Relaxed point defects in ZnAlSiN3 (P21)

Each is one defect in a periodic cell, named by the atoms that it adds and removes. Nearby atoms may have rearranged, and its site needn't be the most stable one. Unless it was free, the lattice is the bulk crystal's, which may come from another functional.

One N vacancy (Al16N47Si16Zn16, charge +1), relaxed in HSE06:
95
Lattice="0 10.0335 0 -4.753 5.0168 -7.9602 -7.7211 5.0168 7.8419" pbc="T T T"
N -3.903 4.607 -5.891
N -3.898 9.569 -5.894
Zn -3.934 7.514 -5.81
Zn -3.938 12.537 -5.763
N -7.054 14.296 -5.622
N -5.638 6.909 -4.893
Al -5.483 10.033 -4.917
N -5.66 11.919 -4.866
Al -5.494 15.054 -4.912
Al -8.616 7.528 -3.156
N -5.326 9.41 -3.158
Al -8.618 12.545 -3.151
N -5.327 14.427 -3.158
Al -2.379 2.507 -3.095
N -2.545 4.394 -3.08
Al -5.505 7.528 -3.106
Al -2.386 7.529 -3.102
N -8.794 9.42 -3.133
N -2.55 9.416 -3.081
Al -5.512 12.543 -3.099
N -8.791 14.431 -3.135
N -3.938 6.769 -2.402
N -10.191 11.798 -2.421
N -3.935 11.789 -2.394
N -10.177 16.806 -2.449
Si -3.965 5.028 -2.28
Si -3.966 10.046 -2.28
Si -10.209 10.052 -2.345
Si -10.205 15.062 -2.34
Zn -7.054 10.039 -2.249
Zn -7.057 15.057 -2.247
N -7.09 7.08 -2.143
N -7.097 12.095 -2.135
N -4.045 4.554 -0.587
N -10.293 9.611 -0.638
N -4.048 9.577 -0.587
N -10.293 14.576 -0.642
Si -7.003 7.536 -0.457
Zn -3.904 7.528 -0.495
Zn -10.147 12.539 -0.538
Zn -3.91 12.545 -0.496
Si -7.008 12.555 -0.454
Zn -10.13 17.552 -0.548
Si -0.788 2.535 -0.395
Si -0.776 7.53 -0.394
N -6.853 9.272 -0.378
N -6.854 14.289 -0.376
N -0.611 4.253 -0.312
N -0.623 9.284 -0.318
N -11.86 16.803 0.198
Si -5.471 5.027 0.333
N -5.624 6.762 0.254
Si -11.71 9.995 0.274
Si -5.472 10.044 0.333
N -5.629 11.78 0.259
Si -11.703 15.065 0.276
Zn -2.353 5.027 0.437
Zn -8.56 10.038 0.38
Zn -2.358 10.026 0.438
Zn -8.572 15.055 0.372
N -2.167 2.039 0.533
N -8.431 7.07 0.464
N -2.193 7.07 0.529
N -8.444 12.084 0.464
N -5.381 4.569 2.016
N -5.382 9.588 2.016
Zn -5.417 7.532 2.125
Zn -5.417 12.549 2.13
Si -2.27 2.527 2.225
Si -8.507 7.539 2.159
Si -2.277 7.537 2.225
Si -8.511 12.559 2.158
N -2.301 4.264 2.336
N -8.537 9.28 2.277
N -8.536 14.298 2.277
N -9.939 11.927 2.94
Al -3.862 5.017 3.039
N -7.147 6.902 3.04
N -3.692 6.905 3.026
Al -10.085 10.038 2.982
Al -6.963 10.037 2.979
Al -3.863 10.032 3.04
N -7.153 11.919 3.035
N -3.679 11.922 3.02
Al -10.093 15.048 2.978
Al -6.963 15.051 2.979
N -9.927 16.943 2.962
N -6.817 9.415 4.746
N -6.814 14.428 4.747
Al -6.99 7.535 4.794
Al -6.994 12.542 4.797
Zn -8.539 10.045 5.642
Zn -8.542 15.044 5.637
N -8.554 7.066 5.788
N -8.581 12.099 5.766

One N vacancy (Al16N47Si16Zn16, atomic moments summing to 0.5 μB), relaxed in HSE06:
95
Lattice="0 10.0335 0 -4.753 5.0168 -7.9602 -7.7211 5.0168 7.8419" pbc="T T T"
N -3.929 4.633 -5.933
Zn -3.86 7.543 -5.896
N -3.893 9.619 -5.87
Zn -3.942 12.557 -5.787
N -7.051 9.278 -5.613
N -5.61 6.923 -4.907
Al -5.477 10.041 -4.917
N -5.662 11.927 -4.864
Al -5.491 15.067 -4.93
Al -8.617 7.54 -3.153
N -5.333 9.416 -3.156
N -5.329 14.436 -3.168
Al -2.366 2.507 -3.087
N -2.554 4.39 -3.096
Al -5.496 7.533 -3.122
Al -2.382 7.516 -3.105
N -8.803 9.433 -3.123
N -2.556 9.407 -3.086
Al -5.507 12.55 -3.103
Al -8.626 12.553 -3.127
N -8.786 14.441 -3.135
N -3.939 6.767 -2.401
N -10.193 11.815 -2.39
N -3.931 11.787 -2.398
Si -3.964 5.026 -2.286
Si -3.968 10.044 -2.282
Si -10.225 10.068 -2.329
Si -10.199 15.077 -2.336
Zn -7.057 10.048 -2.247
Zn -7.054 15.065 -2.25
N -7.085 7.091 -2.146
N -7.088 12.104 -2.132
N -4.043 4.551 -0.593
N -10.351 9.631 -0.633
N -4.061 9.567 -0.592
N -10.266 14.623 -0.646
Si -7.006 7.547 -0.458
Zn -3.903 7.519 -0.493
Zn -3.875 12.54 -0.492
Si -6.994 12.56 -0.45
Zn -10.161 17.579 -0.541
Si -0.803 7.472 -0.401
N -0.692 9.195 -0.35
N -6.865 9.284 -0.373
Zn -10.189 12.568 -0.433
N -6.845 14.296 -0.377
Si -0.684 2.402 -0.347
N -0.581 4.181 -0.301
Si -11.842 10.062 0.21
N -11.877 16.78 0.192
Si -5.464 5.031 0.332
N -5.629 6.767 0.255
Si -5.477 10.049 0.332
N -5.607 11.787 0.255
Si -11.695 15.041 0.28
Zn -2.322 4.968 0.426
Zn -8.602 10.049 0.369
Zn -2.365 10.014 0.43
Zn -8.566 15.066 0.372
N -2.162 2.021 0.542
N -2.214 7.019 0.54
N -8.435 7.084 0.462
N -8.406 12.086 0.473
N -5.377 4.575 2.016
N -5.384 9.593 2.016
Zn -5.416 7.536 2.13
Zn -5.405 12.55 2.132
Si -2.254 2.521 2.223
Si -8.507 7.55 2.16
Si -2.283 7.528 2.227
Si -8.499 12.561 2.16
N -8.54 9.29 2.274
N -2.306 9.273 2.336
N -8.532 14.305 2.278
Al -3.859 5.021 3.045
N -7.144 6.91 3.039
N -3.698 6.909 3.043
Al -10.107 10.044 2.956
Al -6.968 10.044 2.983
Al -3.86 10.035 3.04
N -9.911 11.924 2.959
N -7.135 11.928 3.037
N -3.669 11.924 3.027
Al -10.091 15.062 2.981
Al -6.963 15.057 2.981
N -9.924 16.958 2.963
N -6.806 9.417 4.745
N -6.819 14.43 4.744
Al -6.986 7.536 4.805
Al -7.001 12.541 4.803
N -5.423 11.805 5.508
Zn -8.554 15.036 5.64
Zn -8.54 9.994 5.663
N -8.546 7.052 5.78
N -8.588 12.048 5.756

One N vacancy (Al16N47Si16Zn16, charge -1), relaxed in HSE06:
95
Lattice="0 10.0335 0 -4.753 5.0168 -7.9602 -7.7211 5.0168 7.8419" pbc="T T T"
N -3.949 4.647 -5.962
Zn -3.787 7.558 -5.977
N -3.891 9.655 -5.849
Zn -3.948 12.569 -5.808
N -7.051 9.277 -5.603
N -5.599 6.93 -4.909
Al -5.472 10.045 -4.917
N -5.667 11.932 -4.86
Al -5.488 15.077 -4.943
Al -8.619 7.549 -3.152
N -5.338 9.422 -3.152
N -5.332 14.442 -3.173
Al -2.355 2.509 -3.084
N -2.563 4.388 -3.108
Al -5.49 7.537 -3.132
Al -2.377 7.509 -3.103
N -8.808 9.441 -3.118
N -2.56 9.402 -3.086
Al -8.633 12.559 -3.111
Al -5.503 12.556 -3.105
N -8.782 14.449 -3.137
N -3.941 6.769 -2.399
N -10.195 11.822 -2.381
N -3.928 11.787 -2.4
Si -3.964 5.027 -2.291
Si -3.968 10.043 -2.283
Si -10.237 10.078 -2.321
Si -10.195 15.086 -2.332
Zn -7.052 15.072 -2.252
Zn -7.061 10.055 -2.246
N -7.083 7.1 -2.146
N -7.083 12.111 -2.13
N -10.245 14.655 -0.652
N -4.042 4.552 -0.598
N -10.387 9.639 -0.635
N -4.068 9.562 -0.594
Zn -3.899 7.514 -0.491
Si -7.01 7.556 -0.457
Zn -3.847 12.537 -0.489
Zn -10.188 17.593 -0.537
Si -0.818 7.426 -0.403
N -0.734 9.129 -0.369
N -6.872 9.293 -0.37
Si -6.983 12.564 -0.446
N -6.839 14.303 -0.379
Si -0.604 2.285 -0.31
N -0.569 4.135 -0.298
Zn -10.23 12.58 -0.341
Si -11.937 10.11 0.161
N -11.888 16.755 0.19
Si -5.458 5.036 0.329
N -5.632 6.772 0.256
Si -5.478 10.055 0.33
N -5.589 11.793 0.25
Si -11.69 15.009 0.283
Zn -2.297 4.927 0.418
Zn -2.362 10.009 0.425
Zn -8.637 10.061 0.359
Zn -8.565 15.071 0.371
N -8.439 7.095 0.46
N -8.373 12.087 0.481
N -2.164 2.012 0.552
N -2.23 6.986 0.551
N -5.373 4.581 2.015
N -5.386 9.598 2.015
Zn -5.415 7.541 2.133
Zn -5.397 12.553 2.132
Si -2.244 2.519 2.223
Si -2.287 7.523 2.23
Si -8.508 7.558 2.159
Si -8.491 12.561 2.163
N -8.544 9.298 2.27
N -2.311 9.269 2.336
N -8.53 14.309 2.278
Al -10.125 10.052 2.936
Al -3.857 5.025 3.049
N -7.141 6.917 3.035
Al -3.859 10.04 3.039
Al -6.973 10.051 2.984
N -9.884 11.921 2.983
N -7.12 11.935 3.038
N -3.666 11.928 3.033
Al -10.092 15.07 2.984
Al -6.963 15.062 2.982
N -9.923 16.968 2.961
N -3.703 6.913 3.054
N -6.797 9.42 4.74
N -6.822 14.43 4.74
Al -6.985 7.538 4.813
Al -7.006 12.539 4.807
N -5.423 11.816 5.504
Zn -8.559 15.035 5.649
Zn -8.541 9.955 5.681
N -8.591 12.013 5.75
N -8.541 7.049 5.769

One N vacancy (Al16N47Si16Zn16, charge -2, atomic moments summing to 0.5 μB), relaxed in HSE06:
95
Lattice="0 10.0335 0 -4.753 5.0168 -7.9602 -7.7211 5.0168 7.8419" pbc="T T T"
N -3.933 4.657 -5.965
Zn -3.864 7.56 -6.033
N -3.887 9.675 -5.851
Zn -3.936 12.587 -5.815
N -7.052 9.28 -5.603
Al -5.482 15.084 -4.957
N -5.66 6.914 -4.86
Al -5.469 10.044 -4.923
N -5.663 11.934 -4.867
N -5.335 9.423 -3.151
N -5.327 14.439 -3.179
Al -2.337 2.513 -3.053
N -2.562 4.395 -3.108
Al -8.624 7.539 -3.147
Al -5.505 7.537 -3.118
Al -2.38 7.518 -3.111
N -8.791 9.427 -3.138
N -2.554 9.411 -3.081
Al -8.625 12.548 -3.127
Al -5.496 12.556 -3.113
N -8.778 14.438 -3.142
N -3.944 6.775 -2.399
N -10.17 11.792 -2.421
N -3.928 11.79 -2.4
Si -3.964 5.032 -2.297
Si -3.964 10.047 -2.281
Si -10.217 10.052 -2.329
Si -10.196 15.07 -2.336
Zn -7.049 15.068 -2.261
Zn -7.061 10.048 -2.246
N -7.095 7.094 -2.127
N -7.077 12.108 -2.136
N -10.33 9.55 -0.667
N -10.25 14.642 -0.657
N -4.051 4.565 -0.603
N -4.063 9.562 -0.594
Zn -3.894 7.519 -0.49
Zn -3.871 12.548 -0.488
Zn -10.169 17.565 -0.547
Si -0.8 7.447 -0.408
Si -7.015 7.551 -0.442
N -0.699 9.146 -0.361
N -6.867 9.287 -0.367
Zn -10.253 12.509 -0.354
Si -6.986 12.56 -0.449
N -6.84 14.3 -0.385
N -0.592 4.194 -0.313
Si -0.59 2.31 -0.181
Si -11.872 10.17 0.132
N -5.601 11.786 0.248
N -11.875 16.765 0.188
Si -5.463 5.038 0.326
N -5.628 6.775 0.262
Si -5.474 10.052 0.33
Si -11.698 15.017 0.277
Zn -2.301 4.939 0.416
Zn -2.33 10.032 0.416
Zn -8.642 10.058 0.351
Zn -8.576 15.052 0.368
N -2.221 7.002 0.541
N -8.428 7.074 0.483
N -8.365 12.086 0.481
N -2.25 2.031 0.556
N -5.378 4.581 2.01
N -5.385 9.595 2.015
Zn -5.419 7.538 2.145
Zn -5.409 12.549 2.13
Si -2.268 2.517 2.225
Si -2.279 7.53 2.218
Si -8.507 7.556 2.174
Si -8.506 12.559 2.158
N -8.542 9.297 2.27
N -2.31 9.271 2.332
N -8.531 14.309 2.28
Al -10.126 10.062 2.932
Al -3.856 5.024 3.041
N -3.693 6.911 3.037
Al -6.974 10.046 2.986
Al -3.856 10.042 3.036
N -9.906 11.933 2.971
N -7.134 11.929 3.036
N -3.693 11.93 3.041
Al -10.094 15.073 2.988
Al -6.965 15.063 2.985
N -9.918 16.972 2.982
N -7.142 6.916 3.052
N -6.795 9.405 4.737
N -6.814 14.422 4.732
Al -6.989 7.522 4.848
Al -7.008 12.537 4.804
N -5.427 11.794 5.488
Zn -8.539 9.967 5.68
N -8.591 12.031 5.743
Zn -8.543 15.062 5.674
N -8.536 7.066 5.825

One N vacancy (Al16N47Si16Zn16, charge -3), relaxed in HSE06:
95
Lattice="0 10.0335 0 -4.753 5.0168 -7.9602 -7.7211 5.0168 7.8419" pbc="T T T"
Zn -3.942 7.565 -6.06
N -3.92 4.667 -5.966
N -3.884 9.701 -5.845
Zn -3.928 12.607 -5.828
N -7.052 9.287 -5.605
Al -5.475 15.092 -4.972
Al -5.467 10.049 -4.925
N -5.663 11.941 -4.872
N -5.727 6.896 -4.804
N -8.772 9.414 -3.162
N -5.325 14.438 -3.183
N -2.564 4.405 -3.112
Al -8.629 7.53 -3.142
Al -5.519 7.539 -3.099
Al -2.377 7.529 -3.111
N -5.333 9.427 -3.148
N -2.547 9.421 -3.076
Al -8.62 12.537 -3.138
Al -5.494 12.559 -3.12
N -8.775 14.425 -3.147
Al -2.332 2.521 -3.045
N -10.153 11.762 -2.466
N -3.945 6.785 -2.397
N -3.932 11.795 -2.404
Si -3.965 5.041 -2.303
Si -10.195 10.024 -2.339
Si -3.959 10.053 -2.28
Si -10.2 15.045 -2.336
Zn -7.048 15.067 -2.27
Zn -7.063 10.043 -2.245
N -7.107 7.089 -2.108
N -7.074 12.105 -2.14
N -10.26 9.452 -0.708
N -10.263 14.611 -0.66
N -4.058 4.581 -0.609
N -4.054 9.568 -0.593
Zn -10.149 17.519 -0.556
Zn -3.886 7.529 -0.488
Si -6.988 12.557 -0.45
Zn -3.904 12.565 -0.498
Si -7.021 7.547 -0.429
Si -0.776 7.475 -0.409
N -0.648 9.172 -0.351
N -6.858 9.281 -0.365
N -6.841 14.3 -0.391
N -0.617 4.235 -0.329
Zn -10.286 12.387 -0.33
Si -0.634 2.336 -0.09
Si -11.775 10.254 0.105
N -5.608 11.782 0.246
N -11.865 16.764 0.186
Si -5.467 5.044 0.322
N -5.623 6.78 0.265
Zn -8.649 10.055 0.341
Si -5.467 10.05 0.329
Si -11.708 15.012 0.275
Zn -2.307 4.959 0.416
Zn -2.286 10.055 0.408
Zn -8.593 15.024 0.365
N -8.417 7.05 0.502
N -2.208 7.022 0.532
N -8.345 12.083 0.49
N -2.337 2.053 0.564
N -5.38 4.583 2.004
N -5.382 9.594 2.015
Zn -5.418 12.547 2.128
Si -2.288 2.519 2.232
Zn -5.423 7.537 2.155
Si -2.272 7.541 2.208
Si -8.507 7.552 2.184
Si -8.512 12.557 2.159
N -8.539 9.295 2.268
N -2.308 9.278 2.327
N -8.531 14.308 2.283
Al -10.125 10.075 2.925
Al -3.854 5.027 3.031
N -3.685 6.914 3.021
Al -6.975 10.041 2.987
Al -3.853 10.047 3.035
N -9.911 11.943 2.977
N -7.139 11.923 3.038
N -3.718 11.933 3.048
Al -10.094 15.078 2.991
Al -6.966 15.063 2.988
N -9.917 16.977 2.99
N -7.143 6.914 3.062
N -6.797 9.389 4.732
N -6.803 14.41 4.724
Al -7.005 12.532 4.804
Al -6.994 7.505 4.873
N -5.43 11.764 5.473
Zn -8.539 9.979 5.674
N -8.588 12.048 5.742
Zn -8.522 15.084 5.699
N -8.548 7.082 5.845
